Relaxed crystal structures

CaZnOS (P3m1), relaxed in r2SCAN:
{"group": "P3m1", "cell": {"a": 3.718, "c": 5.765}, "sites": [["Zn", "1a", 0, 0, 0], ["O", "1a", 0, 0, 0.3297], ["Ca", "1b", "1/3", "2/3", 0.464], ["S", "1c", "2/3", "1/3", 0.8303]]}
